Relaxed surfaces of Mo7N12Ti (Cm)

Miller indices refer to the conventional cell with roughly a = 5.0 Å, b = 8.5 Å, c = 10.6 Å, beta = 108.3°. A slab's termination, or an adsorbate's site, needn't be the most stable one. Unless it was free, the lattice is the bulk crystal's, which may come from another functional.

A (001) slab (14 Mo, 24 N and 2 Ti atoms), relaxed in PBEsol with the first 20 atoms held:
40
Lattice="4.9585 0 0 -2.4574 4.3067 0 0 0 33.3684" pbc="T T F"
Mo 0.837 1.442 12.379
N 0.019 0.033 13.476
N 2.482 1.414 13.469
N -0.002 2.856 13.469
Mo 1.685 2.901 14.662
Mo 4.121 1.439 14.769
Mo -0.793 4.292 14.769
N 2.452 1.5 15.934
N 0.088 2.873 15.934
N 2.48 4.27 15.945
Ti 1.669 2.873 17.424
N 0.872 1.502 18.582
N 3.289 2.857 18.571
N 0.852 4.272 18.571
Mo 0.026 0.044 19.729
Mo 2.508 1.429 19.852
Mo -0.002 2.887 19.852
N 3.404 0.011 21.037
N -1.677 2.962 21.037
N 0.817 1.406 21.055
Ti 2.49 4.288 7.49
N 4.132 1.392 8.417
N 1.692 2.913 8.435
N -0.838 4.278 8.417
Mo 0.847 1.459 9.646
Mo 3.331 2.848 9.751
Mo 0.823 4.305 9.751
N 1.607 0.058 10.948
N -0.746 1.424 10.948
N 1.644 2.831 10.959
Mo 0.019 0.033 22.45
N 1.65 0.024 23.532
N -0.797 1.445 23.532
N 1.696 2.921 23.535
Mo 3.298 0.024 24.837
Mo 0.859 1.479 24.835
Mo -1.614 2.877 24.837
N 1.656 0.016 25.939
N -0.807 1.446 25.939
N 1.679 2.891 25.94

A (001) slab (28 Mo, 48 N and 4 Ti atoms), relaxed in PBEsol with the first 42 atoms held:
80
Lattice="4.9803 0 0 0 8.5757 0 0 0 34.8476" pbc="T T F"
Mo 1.667 0 12.379
Mo 4.157 4.288 12.379
N 0.038 0 13.476
N 2.469 1.436 13.469
N 4.959 2.851 13.469
N 2.528 4.288 13.476
N 4.959 5.724 13.469
N 2.469 7.139 13.469
Mo 3.355 0 14.662
Mo 0.865 4.288 14.662
Mo 0.823 1.447 14.769
Mo 3.313 2.841 14.769
Mo 3.313 5.735 14.769
Mo 0.823 7.129 14.769
N 4.937 0 15.945
N 2.528 1.367 15.934
N 0.038 2.921 15.934
N 2.447 4.288 15.945
N 0.038 5.655 15.934
N 2.528 7.209 15.934
Ti 3.323 0 17.424
Ti 0.833 4.288 17.424
N 1.736 0 18.582
N 4.122 1.409 18.571
N 1.632 2.879 18.571
N 4.227 4.288 18.582
N 1.632 5.697 18.571
N 4.122 7.167 18.571
Mo 0.051 0 19.729
Mo 2.541 4.288 19.729
Mo 2.496 1.451 19.852
Mo 0.005 2.836 19.852
Mo 0.005 5.739 19.852
Mo 2.496 7.124 19.852
N 4.209 1.35 21.037
N 1.719 2.938 21.037
N 1.719 5.638 21.037
N 4.209 7.226 21.037
N 1.626 0 21.055
N 4.116 4.288 21.055
Mo 0.04 0 22.453
Mo 2.531 4.288 22.453
Ti 4.923 0 7.535
N 0.756 1.39 8.446
N 0.756 7.186 8.446
N 3.36 0 8.496
N 3.285 2.786 8.583
N 0.853 4.288 8.565
N 3.285 5.79 8.583
Mo 4.148 4.288 9.552
Mo 1.674 0 9.68
Mo 1.663 2.856 9.724
Mo 1.663 5.72 9.724
Mo 4.125 1.445 9.825
Mo 4.125 7.131 9.825
N 3.265 0 11.004
N 0.883 1.374 10.956
N 3.342 2.955 10.979
N 0.728 4.288 10.957
N 3.342 5.621 10.979
N 0.883 7.202 10.956
N 3.393 0 23.568
N 0.865 1.417 23.572
N 3.33 2.841 23.566
N 0.914 4.288 23.581
N 3.33 5.734 23.566
N 0.865 7.159 23.572
Mo 4.212 4.288 24.69
Mo 4.198 1.447 24.847
Mo 4.198 7.128 24.847
Mo 1.738 0 24.882
Mo 1.68 2.835 24.867
Mo 1.68 5.74 24.867
N 3.379 0 25.989
N 0.859 1.444 26.012
N 0.859 7.132 26.012
N 3.39 2.957 26.101
N 0.785 4.288 26.13
N 3.39 5.619 26.101
Ti 4.193 4.288 27.16

A (112) slab (28 Mo, 48 N and 4 Ti atoms), relaxed in PBEsol with the first 28 atoms held:
80
Lattice="4.9585 0 0 1.728 15.2985 0 0 0 25.2023" pbc="T T F"
Mo 1.654 0.65 11.078
Ti 4.987 8.291 11.06
N 4.17 10.099 11.118
Mo 3.369 12.044 11.117
N 0.815 2.432 11.189
Mo 4.983 4.369 11.156
N 4.142 13.977 11.235
N 0.811 6.276 11.277
Mo 2.48 5.463 12.113
N 1.733 11.262 12.121
Mo 5.817 13.141 12.077
N 1.807 14.998 12.128
N 3.337 3.554 12.161
N 3.406 7.31 12.18
N 2.451 0.762 13.033
N 4.149 12.275 13.022
N 0.842 4.588 13.075
N 5.798 8.368 13.092
Mo 3.387 14.162 13.133
Mo 5.003 6.493 13.156
Mo 4.155 3.891 13.914
Ti 2.529 11.532 13.896
N 3.316 5.674 14.025
Mo 2.525 7.61 13.992
N 1.712 13.34 13.954
Mo 5.87 15.285 13.953
N 4.915 1.92 14.071
N 3.312 9.518 14.113
N 3.969 5.837 7.313
N 2.25 13.496 7.261
N 0.92 1.755 7.389
N 4.238 9.42 7.367
Mo 3.459 7.525 7.551
Mo 1.801 15.295 7.558
N 1.724 7.081 7.999
N 4.993 14.608 8.175
Mo 5.821 8.883 8.319
Mo 2.494 1.128 8.405
N 3.261 3.079 8.418
Ti 2.557 5.083 8.434
N 1.613 10.786 8.377
Mo 5.878 12.888 8.453
Mo 3.34 9.919 9.192
N 4.265 11.777 9.244
N 0.814 0.278 9.327
Mo 4.964 2.242 9.259
N 0.924 4.104 9.297
N 4.214 7.968 9.301
N 3.329 1.369 10.248
N 3.291 5.159 10.21
N 1.657 9.048 10.167
N 1.69 12.858 10.18
Mo 2.503 3.244 10.327
Mo 5.837 10.928 10.285
Mo 1.64 1.075 14.941
N 2.603 2.929 14.973
N 0.884 6.79 15.01
Mo 4.976 8.692 14.98
N 5.929 10.515 15.024
N 4.236 14.491 14.978
N 3.505 11.648 15.714
N 5.098 4.05 15.759
N 4.911 0.21 15.9
Mo 4.178 2.111 16
N 3.293 7.824 15.961
Mo 2.567 9.742 16.04
Mo 1.565 7.046 16.722
Ti 4.956 14.649 16.704
N 2.5 1.269 16.843
Mo 1.736 3.16 16.802
Mo 5.07 10.854 16.803
N 5.813 8.896 16.935
N 2.585 5.044 17.024
N 5.868 12.62 17.151
Mo 4.346 4.66 17.434
Mo 2.745 12.344 17.352
N 3.413 10.487 17.818
N 5.077 2.887 17.861
N 5.344 6.145 17.889
N 3.637 13.784 17.873

A (023) slab (28 Mo, 48 N and 4 Ti atoms), relaxed in PBEsol with the first 31 atoms held:
80
Lattice="4.9803 0 0 0.8635 16.3387 0 0 0 24.9915" pbc="T T F"
Mo 3.313 8.523 10.528
N 2.447 10.387 10.561
N 4.122 14.273 10.854
Mo 5.031 16.096 10.897
N 3.345 1.627 11.094
N 5.019 5.489 11.261
Mo 0.823 7.425 11.387
N 5.019 9.305 11.396
Ti 0.833 11.299 11.726
N 1.632 13.116 11.76
N 0.763 0.575 11.941
Mo 2.496 15.029 11.888
N 2.469 4.354 12.141
Mo 3.355 6.221 12.195
N 2.528 8.081 12.354
N 4.227 12.013 12.637
Mo 4.986 13.939 12.742
N 4.209 15.84 12.759
Mo 4.157 1.437 13.041
N 4.959 3.24 13.014
Mo 0.823 5.147 13.171
N 4.937 7.011 13.205
N 1.632 10.897 13.497
Mo 2.541 12.721 13.541
N 1.719 14.589 13.738
N 2.528 2.113 13.905
Mo 3.313 4.05 14.031
N 2.528 5.929 14.039
Ti 3.323 7.923 14.369
N 4.122 9.74 14.404
Mo 4.986 11.653 14.532
N 3.226 3.306 7.017
N 3.822 6.558 7.094
N 4.869 10.127 7.685
Mo 4.055 4.763 7.848
Mo 4.073 8.18 7.859
N 4.721 13.622 7.861
Mo 5.62 12.152 8.106
Mo 1.686 3.02 8.222
N 0.782 1.334 8.264
N 0.844 4.827 8.389
N 2.436 12.594 8.497
N 2.493 8.915 8.574
Mo 3.253 10.856 8.828
N 3.264 0.088 9.076
Ti 3.389 14.553 9.134
Mo 4.145 2.02 9.233
N 3.229 3.939 9.391
N 4.951 7.748 9.489
Mo 0.826 9.621 9.52
N 4.922 11.523 9.811
N 1.764 15.343 9.97
Mo 1.652 0.944 10.095
N 0.864 2.869 10.159
Mo 1.631 4.753 10.443
N 2.457 6.607 10.382
N 4.105 13.545 14.619
N 5.002 0.986 14.788
Mo 0.868 2.856 14.817
N 5.025 4.757 15.044
N 1.63 8.536 15.2
Mo 2.466 10.531 15.388
N 1.716 12.454 15.439
N 3.358 16.192 15.605
Mo 2.579 14.33 15.671
Mo 3.364 1.802 15.818
N 2.444 3.708 15.894
N 4.003 7.784 16.331
Mo 4.981 9.479 16.272
N 4.132 11.166 16.36
Mo 0.883 0.761 16.595
N 5.076 2.664 16.725
Ti 0.959 4.638 16.717
N 0.917 15.306 16.732
Mo 2.24 7.902 16.949
N 1.646 9.692 17.343
Mo 4.212 15.755 17.337
N 1.446 6.335 17.413
N 3.224 14.214 17.45
N 2.521 1.197 17.633

A (10-3) slab (49 Mo, 84 N and 7 Ti atoms), relaxed in PBEsol with the first 60 atoms held:
140
Lattice="8.5757 0 0 0 15.3541 0 0 0 24.9721" pbc="T T F"
Mo 4.288 3.948 10.64
Mo 0 11.605 10.618
Mo 1.451 4.062 10.702
Mo 7.124 4.062 10.702
Mo 2.841 11.706 10.671
Mo 5.735 11.706 10.671
N 1.409 1.994 10.803
N 7.167 1.994 10.803
N 0 9.571 10.814
N 2.851 9.611 10.769
N 5.724 9.611 10.769
N 4.288 1.923 10.88
N 0 5.508 11.04
N 1.367 13.063 11.035
N 4.288 13.131 10.99
N 7.209 13.063 11.035
Ti 4.288 15.32 11.047
N 2.938 5.426 11.087
N 5.638 5.426 11.087
Mo 0 7.622 11.055
Mo 0 2.068 12.274
Mo 2.836 2.183 12.336
Mo 5.739 2.183 12.336
Mo 4.288 9.725 12.251
Mo 1.447 9.827 12.305
Mo 7.129 9.827 12.305
N 2.879 0.115 12.437
N 5.697 0.115 12.437
N 1.436 7.732 12.403
N 4.288 7.692 12.448
N 7.139 7.732 12.403
N 0 0.044 12.514
N 0 11.252 12.624
N 1.35 3.547 12.721
N 7.226 3.547 12.721
N 4.288 3.629 12.674
Mo 4.288 5.743 12.688
N 2.921 11.184 12.669
N 5.655 11.184 12.669
Ti 0 13.441 12.68
Mo 4.288 0.189 13.908
Mo 0 7.846 13.885
Mo 2.841 7.947 13.939
Mo 5.735 7.947 13.939
Mo 1.451 0.304 13.97
Mo 7.124 0.304 13.97
N 2.851 5.852 14.037
N 5.724 5.852 14.037
N 0 5.812 14.081
N 4.288 13.518 14.147
N 1.409 13.59 14.071
N 7.167 13.59 14.071
N 0 1.749 14.308
Mo 0 3.863 14.322
N 1.367 9.304 14.303
N 7.209 9.304 14.303
N 4.288 9.372 14.257
Ti 4.288 11.561 14.314
N 2.938 1.668 14.354
N 5.638 1.668 14.354
N 1.461 0.694 6.553
N 7.115 0.694 6.553
Mo 0 15.068 6.989
N 0 9.386 7.21
N 0 13.094 7.358
N 4.288 1.574 7.463
N 4.288 5.554 7.539
N 1.456 6.073 7.451
N 7.12 6.073 7.451
Mo 4.288 7.583 7.479
N 2.862 13.551 7.515
N 5.713 13.551 7.515
Mo 2.933 0.162 7.616
Mo 5.643 0.162 7.616
Mo 1.429 7.929 7.697
Mo 7.146 7.929 7.697
Ti 4.288 3.569 7.917
N 2.972 9.028 7.918
N 5.604 9.028 7.918
Mo 0 11.189 7.905
Mo 0 5.806 8.926
Mo 4.288 13.504 8.957
Mo 1.442 13.577 8.983
Mo 7.134 13.577 8.983
N 0 15.082 9.045
N 2.874 3.81 9.146
N 5.702 3.81 9.146
Mo 2.865 5.899 9.057
Mo 5.711 5.899 9.057
N 1.423 11.463 9.116
N 4.288 11.451 9.135
N 7.153 11.463 9.116
N 0 3.756 9.212
N 4.288 7.308 9.449
Mo 4.288 9.539 9.386
N 1.362 7.31 9.523
N 7.214 7.31 9.523
N 2.873 15.039 9.465
N 5.703 15.039 9.465
Ti 0 1.778 9.555
Mo 0 13.672 15.51
N 1.437 3.927 15.593
N 4.288 3.868 15.627
N 7.139 3.927 15.593
Mo 4.288 5.98 15.552
Mo 1.442 6.07 15.573
Mo 7.134 6.07 15.573
N 0 11.599 15.646
N 2.871 11.691 15.624
N 5.705 11.691 15.624
Mo 2.846 13.792 15.608
Mo 5.73 13.792 15.608
N 0 7.496 15.94
N 2.916 7.502 15.999
N 5.66 7.502 15.999
N 1.322 15.203 16.039
N 4.288 15.206 15.985
N 7.253 15.203 16.039
Mo 4.288 1.919 16.081
Ti 0 9.589 16.068
Ti 4.288 8.835 16.264
Mo 0 3.991 17.103
Mo 2.812 4.079 17.075
Mo 5.764 4.079 17.075
Mo 1.455 11.804 17.07
Mo 7.121 11.804 17.07
Mo 4.288 11.841 17.189
Mo 0 0.268 17.324
N 2.936 2.263 17.383
N 5.639 2.263 17.383
N 1.369 10.042 17.391
N 7.206 10.042 17.391
N 0 13.289 17.521
N 0 2.081 17.559
N 4.288 5.2 17.637
N 1.367 5.302 17.556
N 7.209 5.302 17.556
N 2.838 13.045 17.646
N 5.738 13.045 17.646
N 4.288 10.117 17.707

A (13-4) slab (42 Mo, 72 N and 6 Ti atoms), relaxed in PBEsol with the first 46 atoms held:
120
Lattice="8.6136 0 0 2.8582 13.0193 0 0 0 26.348" pbc="T T F"
N 2.821 3.932 11.248
N 8.683 3.933 11.218
N 4.257 10.383 11.204
N 10.101 10.384 11.187
N 5.733 3.845 11.325
N 7.167 10.315 11.271
Mo 1.446 5.514 11.522
Ti 2.857 12.037 11.519
N 1.393 0.427 11.608
N 4.285 0.449 11.581
N 7.236 0.414 11.642
N 2.856 6.894 11.557
N 5.72 6.886 11.567
N 8.647 6.877 11.59
Mo 5.774 1.833 11.719
Mo 7.204 8.319 11.7
Mo 10.048 8.424 11.74
Mo 2.853 1.93 11.794
Mo 8.617 1.954 11.764
Mo 4.288 8.405 11.764
N 4.389 2.362 13.137
N 5.807 8.813 13.105
N 8.576 8.812 13.122
N 1.439 2.275 13.243
N 7.141 2.362 13.166
N 2.873 8.744 13.189
Mo 5.765 3.944 13.441
Ti 7.176 10.466 13.437
N 1.426 5.315 13.485
N 4.353 5.306 13.508
N 7.176 5.323 13.476
N 2.849 11.898 13.499
N 8.571 11.875 13.526
Mo 1.48 0.262 13.638
Mo 2.91 6.749 13.619
N 5.8 11.862 13.56
Mo 4.323 0.384 13.683
Mo 7.172 0.359 13.712
Mo 8.607 6.835 13.682
Mo 5.754 6.854 13.659
N 4.282 7.242 15.041
N 10.126 7.242 15.023
N 2.846 0.791 15.084
N 8.708 0.792 15.055
N 7.193 7.174 15.107
N 5.758 0.704 15.161
N 8.946 6.735 7.129
N 8.591 0.02 7.259
N 2.936 7.034 7.502
N 5.622 10.152 7.618
N 1.357 3.561 7.721
N 7.239 3.559 7.713
Mo 10.25 8.164 7.734
N 2.724 10.093 7.686
N 8.712 10.06 7.675
Ti 8.569 2.1 7.772
N 4.208 3.676 7.77
Mo 7.14 11.194 7.755
Mo 5.716 4.936 7.926
Mo 2.849 5.036 8.007
Mo 8.601 5.17 8.008
Mo 4.16 11.608 7.961
Mo 10.141 11.683 8.017
N 5.794 12.029 9.097
N 8.487 12.075 9.075
N 7.1 5.497 9.349
N 4.413 5.556 9.294
N 1.434 5.407 9.432
N 2.874 11.898 9.459
N 8.568 1.988 9.637
N 4.353 8.448 9.641
N 10.009 8.44 9.621
N 7.167 8.461 9.599
Ti 4.274 0.495 9.731
N 2.917 1.942 9.719
N 5.664 1.958 9.671
Mo 5.757 7.063 9.697
Mo 1.455 3.385 9.8
Mo 4.289 3.49 9.843
Mo 2.88 9.874 9.754
Mo 5.729 9.991 9.808
Mo 8.59 9.972 9.795
Mo 7.138 3.485 9.867
Mo 1.491 2.458 15.13
Ti 2.835 8.953 15.072
N 5.745 3.773 15.437
N 7.171 10.332 15.416
N 2.868 3.721 15.505
N 8.7 3.696 15.549
Mo 7.222 5.162 15.545
N 4.242 10.239 15.508
Mo 1.46 5.266 15.588
Mo 4.316 5.267 15.606
N 10.135 10.282 15.596
Mo 8.665 11.724 15.573
Mo 2.901 11.834 15.645
Mo 5.764 11.812 15.639
Mo 5.72 1.048 17.047
N 2.847 5.623 16.988
N 8.572 5.731 16.982
N 5.834 5.755 16.953
Ti 7.217 7.471 17.019
N 7.317 12.272 17.014
N 10.049 12.256 17.04
N 4.391 12.002 17.105
N 8.557 8.817 17.23
N 4.359 2.242 17.313
N 7.097 2.24 17.397
Mo 5.748 3.805 17.544
Mo 4.408 10.129 17.494
Mo 7.27 10.247 17.466
N 5.877 8.9 17.699
Mo 9.945 10.343 17.75
Mo 3.025 3.821 17.751
Mo 8.475 3.819 17.772
N 1.453 3.158 18.495
N 2.95 9.911 18.587
N 4.355 4.213 18.879
N 7.217 4.244 18.912
N 8.593 10.728 18.854

A (011) slab (28 Mo, 48 N and 4 Ti atoms), relaxed in PBEsol with the first 30 atoms held:
80
Lattice="4.9803 0 0 -1.6267 13.2297 0 0 0 27.2703" pbc="T T F"
N 3.259 1.122 11.244
N 2.469 7.705 11.181
Mo 1.667 5.944 11.569
N 0.038 10.544 11.649
Ti 0.833 12.565 11.574
N 0.855 3.99 11.679
Mo 1.632 2.125 12.043
Mo 0.823 8.702 12.016
N 0.873 0.217 12.325
N 0.038 6.779 12.28
N 2.528 9.537 12.833
N 3.345 2.961 12.888
Mo 3.355 7.682 13.049
Mo 4.168 1.091 13.068
N 2.469 5.842 13.369
N 1.632 12.524 13.39
N 0.763 2.1 13.928
N -0.043 8.659 13.88
Mo 0.823 6.826 14.22
Mo 1.632 0.243 14.253
N -0.021 4.925 14.446
N -0.858 11.572 14.509
Mo 4.157 3.164 14.834
Ti 3.323 9.785 14.839
N 3.345 1.211 14.944
N 2.528 7.765 14.914
Mo 3.313 5.922 15.281
Mo 2.496 12.575 15.308
N 2.528 4 15.545
N 1.736 10.667 15.59
N 1.373 0.871 7.328
N 0.409 7.522 7.325
N 0.697 4 7.919
Mo 1.444 6.066 7.882
N -0.068 10.589 7.852
Mo 0.649 12.688 7.869
N 3.173 6.6 8.238
N 2.43 13.192 8.195
Mo -0.683 8.699 8.304
Ti 0.051 2.002 8.356
Mo 4.079 4.885 8.841
Mo 3.268 11.505 8.827
N 2.565 9.578 8.935
N 3.371 2.987 8.997
N -0.039 12.384 9.649
N 0.77 5.818 9.656
Mo 0.861 10.462 9.736
Mo 1.661 3.894 9.763
N 0.77 2.066 10.089
N -0.024 8.627 10.064
N 2.476 11.43 10.615
N 3.259 4.869 10.658
Mo 3.299 9.586 10.946
Mo 4.11 3.006 10.968
N 0.028 6.782 16.115
N 0.817 0.211 16.182
Mo 0.863 4.915 16.307
Mo 0.035 11.558 16.335
N 0.002 3.05 16.62
N -0.841 9.734 16.629
N 2.435 5.887 17.167
N 1.611 12.558 17.23
Mo 3.335 4.036 17.472
Mo 2.515 10.691 17.511
N 2.512 2.109 17.662
N 1.651 8.733 17.686
Mo 1.701 0.356 18.051
Ti 0.778 7 18.085
N 0.044 4.977 18.212
N -0.763 11.651 18.231
Mo 0.866 3.196 18.459
Mo 0.054 9.824 18.484
N 0.047 1.421 18.933
N -0.766 8.067 18.926
N 2.463 3.76 19.423
Mo 3.365 2.008 19.485
Mo 2.522 8.603 19.471
N 1.631 10.383 19.45
N 1.584 7.154 19.848
N 2.355 0.565 19.869

A (11-3) slab (28 Mo, 48 N and 4 Ti atoms), relaxed in PBEsol with the first 30 atoms held:
80
Lattice="4.9585 0 0 -0.8607 14.2086 0 0 0 26.7498" pbc="T T F"
N -0.049 10.034 11.269
Mo 4.142 8.144 11.365
N 0.019 6.289 11.549
N 1.634 2.559 11.76
Mo 0.837 4.518 11.774
Mo 0.815 0.662 11.961
N 0.808 12.985 12.04
N 2.545 9.066 12.242
Mo 1.665 7.239 12.427
N 2.482 5.31 12.522
N 4.098 1.45 12.85
Mo 2.483 13.752 12.913
N 3.329 11.91 13.137
N -0.022 8.088 13.24
Ti 4.126 10.122 13.293
N -0.002 4.293 13.545
Mo 4.121 6.214 13.457
N 1.763 0.493 13.811
Mo 0.007 12.862 13.981
N 0.788 10.946 14.09
N 2.452 6.997 14.322
Mo 1.685 5.107 14.419
N 2.52 3.252 14.602
Mo 3.338 1.481 14.827
N 3.274 13.731 14.814
Mo 2.456 11.834 15.015
N 3.309 9.948 15.094
N 0.088 6.029 15.295
Mo 4.166 4.202 15.48
N 0.025 2.273 15.576
N 2.503 12.164 6.875
N 0 10.299 7.305
Mo -0.651 11.994 7.294
N 1.968 6.563 7.59
N 1.777 3.395 7.768
Mo 1.026 5.075 8.225
Mo 1.762 11.034 8.206
N 4.207 5.482 8.542
N 2.536 9.213 8.47
Mo 3.155 7.336 8.766
Mo 3.38 3.589 8.911
N 4.114 1.855 9.032
N 0.201 12.145 9.018
Mo 4.168 10.22 9.339
N -0.053 8.293 9.464
Mo 0.88 2.585 9.807
N 1.762 4.539 9.912
N 1.695 0.712 10.054
N 2.475 11.149 10.063
Ti 1.575 13.094 10.345
Mo 1.621 9.217 10.381
N 2.457 7.292 10.501
N 4.284 3.528 10.778
Mo 3.323 1.673 10.938
N 3.23 13.95 11.021
N 0.803 12.663 15.918
Mo 0.026 10.732 15.975
N 0.915 8.881 16.125
Ti 1.734 7.097 16.177
N 2.465 5.085 16.31
Mo 1.659 3.206 16.498
N 2.46 1.28 16.639
N 3.401 11.653 16.934
N 3.415 7.802 17.022
Mo 2.535 9.791 17.031
Mo 4.16 2.083 17.449
N -0.02 4.037 17.382
N 0.016 0.263 17.513
Mo 0.006 12.88 17.67
N 0.808 10.638 17.889
Mo 0.02 8.801 17.983
N 2.602 3.054 18.402
N 1.027 7.229 18.373
Mo 1.582 1.217 18.505
Mo 2.807 7.366 18.855
N 3.353 9.27 18.97
N 1.081 13.629 19.003
Ti 4.11 4.065 19.102
N 0.111 2.264 19.303
N 3.55 5.877 19.55

A (134) slab (49 Mo, 84 N and 7 Ti atoms), relaxed in PBEsol with the first 60 atoms held:
140
Lattice="8.6136 0 0 2.959 15.3533 0 0 0 24.9699" pbc="T T F"
Ti 4.293 3.681 10.645
N 8.708 9.139 10.603
N 2.846 9.168 10.604
N 1.374 1.446 10.662
N 7.218 1.429 10.661
N 4.284 1.511 10.732
N 5.758 9.243 10.694
Mo 5.79 11.361 10.658
N 4.285 5.656 10.843
N 1.393 5.683 10.866
N 7.236 5.716 10.88
N 2.907 13.308 10.907
N 5.771 13.317 10.915
N 8.697 13.339 10.925
Mo 2.845 0.053 11.009
Mo 5.699 0.076 11.029
Mo 4.323 7.755 10.97
Mo 7.172 7.784 10.996
Mo 8.615 0.011 11.113
Mo 10.094 7.707 11.09
N 4.414 11.01 12.23
N 7.166 11.039 12.231
N 2.923 3.3 12.288
N 5.693 3.317 12.289
Ti 8.612 5.552 12.272
N 10.078 11.114 12.32
Mo 10.11 13.232 12.285
N 8.603 3.382 12.359
N 8.604 7.527 12.47
N 2.942 7.587 12.507
N 5.713 7.554 12.493
N 7.226 15.179 12.534
N 10.09 15.188 12.542
Mo 7.164 1.924 12.636
Mo 8.642 9.626 12.597
Mo 2.878 9.655 12.622
N 4.403 15.21 12.552
Mo 1.405 1.947 12.656
Mo 4.32 1.881 12.74
Mo 5.8 9.578 12.717
N 1.399 5.188 13.916
N 7.243 5.171 13.914
Ti 4.318 7.423 13.899
N 2.872 12.91 13.858
N 8.734 12.881 13.857
N 5.783 12.985 13.947
Mo 5.816 15.103 13.912
N 4.309 5.253 13.986
N 4.31 9.398 14.096
N 10.032 9.425 14.119
N 7.261 9.458 14.133
N 2.837 1.706 14.168
N 5.763 1.728 14.178
N 8.586 1.696 14.16
Mo 4.348 11.497 14.224
Mo 7.197 11.526 14.249
Mo 2.87 3.795 14.262
Mo 5.724 3.818 14.282
Mo 10.119 11.449 14.344
Mo 8.64 3.752 14.366
N 8.62 5.081 7.246
N 4.274 2.259 7.252
N 2.91 5.195 7.349
N 5.755 5.466 7.446
N 5.815 9.571 7.386
N 8.888 9.873 7.426
N 4.432 12.801 7.384
N 7.172 12.768 7.441
N 10.14 12.829 7.38
N 1.287 2.191 7.527
N 7.277 2.21 7.548
Mo 5.795 7.755 7.675
N 2.929 9.707 7.679
Mo 4.319 3.992 7.792
Mo 2.944 11.671 7.835
Mo 1.445 3.937 7.857
Mo 7.201 3.955 7.908
Mo 5.812 11.468 7.861
Mo 8.659 11.547 7.923
Ti 4.286 1.006 8.692
N 4.422 7.306 8.907
N 7.142 7.338 8.92
Mo 10.293 9.421 8.925
Ti 8.603 1.766 8.955
N 1.444 7.375 9.012
N 5.86 15.004 8.969
N 8.624 15.013 8.982
N 2.931 14.999 9.059
N 2.904 3.817 9.331
N 5.692 3.782 9.332
N 8.607 3.764 9.338
Mo 8.632 5.906 9.342
N 4.37 11.447 9.332
N 10.132 11.403 9.336
Mo 2.859 5.924 9.354
N 7.246 11.363 9.388
Mo 7.243 13.504 9.439
Mo 4.368 13.569 9.38
Mo 10.1 13.551 9.383
Mo 5.776 5.827 9.482
Ti 8.668 9.206 15.375
N 7.213 14.82 15.399
Mo 7.184 1.62 15.537
N 2.929 7.093 15.541
N 5.728 7.102 15.531
N 4.439 14.762 15.492
N 10.088 14.793 15.513
N 8.536 7.183 15.674
N 1.465 3.588 15.828
N 4.263 3.556 15.821
N 7.155 3.564 15.825
N 8.624 11.226 15.756
N 2.99 11.274 15.774
N 5.751 11.273 15.786
Mo 1.409 5.708 15.909
Mo 8.683 13.313 15.89
Mo 2.913 13.353 15.873
Mo 4.324 5.636 16.018
Mo 7.162 5.624 15.968
Mo 5.834 13.334 15.999
N 8.535 1.051 16.996
Mo 2.846 3.39 17.046
Ti 4.351 11.066 17.014
N 5.862 1.139 17.095
Mo 4.225 0.182 17.163
N 10.132 13.154 17.328
Mo 4.349 15.26 17.332
N 8.674 5.463 17.422
Mo 2.938 7.634 17.408
N 4.362 13.099 17.415
N 2.839 5.426 17.484
N 5.707 5.605 17.509
Mo 5.736 7.493 17.465
N 9.972 8.535 17.509
N 4.302 8.933 17.517
Mo 10.141 15.026 17.496
N 2.749 1.536 17.668
Mo 8.512 7.31 17.699
N 7.293 13.791 17.667
N 7.084 7.946 18.683
